Relaxed structures from a DFT study of CF3 adsorbed on Ru(0001), with a quarter layer of O in hcp hollows (2×2)

They can include metastable forms and reference structures, such as a clean host or a free molecule. Learned potentials proposed many of the starting structures, and made any amorphous part.

A slab (CF3O4Ru64), relaxed in rev-vdW-DF2 with the first 32 atoms held:
72
Lattice="10.8452 0 0 -5.4226 9.3922 0 0 0 24.1272" pbc="T T F"
Ru 0 1.565 5.027
Ru 2.711 1.565 5.027
Ru 5.423 1.565 5.027
Ru 8.134 1.565 5.027
Ru -1.356 3.914 5.027
Ru 1.356 3.914 5.027
Ru 4.066 3.914 5.027
Ru 6.779 3.914 5.027
Ru -2.711 6.262 5.027
Ru 0 6.262 5.027
Ru 2.711 6.262 5.027
Ru 5.423 6.262 5.027
Ru -4.066 8.609 5.027
Ru -1.356 8.609 5.027
Ru 1.356 8.609 5.027
Ru 4.066 8.609 5.027
Ru 1.356 0.783 7.164
Ru 4.066 0.783 7.164
Ru 6.779 0.783 7.164
Ru 9.49 0.783 7.164
Ru 0 3.131 7.164
Ru 2.711 3.131 7.164
Ru 5.423 3.131 7.164
Ru 8.134 3.131 7.164
Ru -1.356 5.479 7.164
Ru 1.356 5.479 7.164
Ru 4.066 5.479 7.164
Ru 6.779 5.479 7.164
Ru -2.711 7.827 7.164
Ru 0 7.827 7.164
Ru 2.711 7.827 7.164
Ru 5.423 7.827 7.164
Ru 2.715 1.544 9.314
Ru 8.138 1.54 9.317
Ru 0.008 1.563 9.267
Ru 5.427 1.563 9.266
Ru -1.333 3.923 9.323
Ru 1.337 3.924 9.311
Ru 4.087 3.922 9.314
Ru 6.758 3.926 9.32
Ru 0.003 6.237 9.323
Ru 5.427 6.237 9.322
Ru -2.705 6.258 9.264
Ru 2.717 6.256 9.267
Ru -4.043 8.618 9.323
Ru -1.377 8.621 9.32
Ru 1.379 8.619 9.317
Ru 4.045 8.622 9.315
Ru 8.133 3.13 11.333
Ru 0 7.828 11.333
Ru 5.422 7.827 11.332
Ru 1.434 0.727 11.418
Ru 3.997 0.732 11.415
Ru 6.865 0.733 11.416
Ru 9.411 0.739 11.414
Ru 2.712 3.131 11.387
Ru -0.01 3.216 11.416
Ru 5.431 3.217 11.415
Ru -1.273 5.431 11.419
Ru 1.277 5.445 11.416
Ru 4.155 5.439 11.418
Ru 6.704 5.437 11.418
Ru -2.712 7.912 11.419
Ru 2.71 7.917 11.414
O -0.006 1.554 12.541
O 5.439 1.556 12.54
O 2.718 6.272 12.541
O -2.705 6.258 12.554
C 2.714 3.129 13.527
F 2.713 1.87 14.08
F 1.624 3.761 14.08
F 3.807 3.758 14.079

A slab (CF3O4Ru64), relaxed in vdW-DF2 with the first 32 atoms held:
72
Lattice="11.1785 0 0 -5.5893 9.6809 0 0 0 24.8688" pbc="T T F"
Ru 0 1.613 5.181
Ru 2.795 1.613 5.181
Ru 5.589 1.613 5.181
Ru 8.384 1.613 5.181
Ru -1.398 4.034 5.181
Ru 1.398 4.034 5.181
Ru 4.191 4.034 5.181
Ru 6.987 4.034 5.181
Ru -2.795 6.455 5.181
Ru 0 6.455 5.181
Ru 2.795 6.455 5.181
Ru 5.589 6.455 5.181
Ru -4.191 8.874 5.181
Ru -1.398 8.874 5.181
Ru 1.398 8.874 5.181
Ru 4.191 8.874 5.181
Ru 1.398 0.807 7.384
Ru 4.191 0.807 7.384
Ru 6.987 0.807 7.384
Ru 9.782 0.807 7.384
Ru 0 3.227 7.384
Ru 2.795 3.227 7.384
Ru 5.589 3.227 7.384
Ru 8.384 3.227 7.384
Ru -1.398 5.647 7.384
Ru 1.398 5.647 7.384
Ru 4.191 5.647 7.384
Ru 6.987 5.647 7.384
Ru -2.795 8.068 7.384
Ru 0 8.068 7.384
Ru 2.795 8.068 7.384
Ru 5.589 8.068 7.384
Ru 0.008 1.612 9.543
Ru 5.593 1.612 9.543
Ru 2.8 6.449 9.543
Ru -2.789 6.451 9.539
Ru 2.798 1.591 9.607
Ru 8.388 1.583 9.607
Ru -1.37 4.046 9.612
Ru 1.378 4.045 9.602
Ru 4.213 4.043 9.607
Ru 6.962 4.049 9.608
Ru 0.003 6.425 9.612
Ru 5.594 6.424 9.612
Ru -4.164 8.885 9.612
Ru -1.423 8.888 9.608
Ru 1.426 8.886 9.607
Ru 4.166 8.889 9.603
Ru 2.795 3.227 11.748
Ru 8.383 3.227 11.673
Ru 0 8.069 11.672
Ru 5.588 8.068 11.672
Ru 1.489 0.739 11.772
Ru 4.109 0.745 11.768
Ru 7.088 0.749 11.77
Ru 9.688 0.754 11.768
Ru -0.013 3.33 11.768
Ru 5.602 3.33 11.767
Ru -1.301 5.592 11.774
Ru 1.302 5.607 11.768
Ru 4.297 5.602 11.771
Ru 6.9 5.599 11.772
Ru -2.796 8.167 11.772
Ru 2.794 8.175 11.768
O -0.006 1.602 12.877
O 5.608 1.603 12.877
O -2.788 6.45 12.896
O 2.802 6.466 12.877
C 2.797 3.226 13.937
F 2.789 1.948 14.503
F 1.695 3.872 14.504
F 3.908 3.857 14.503
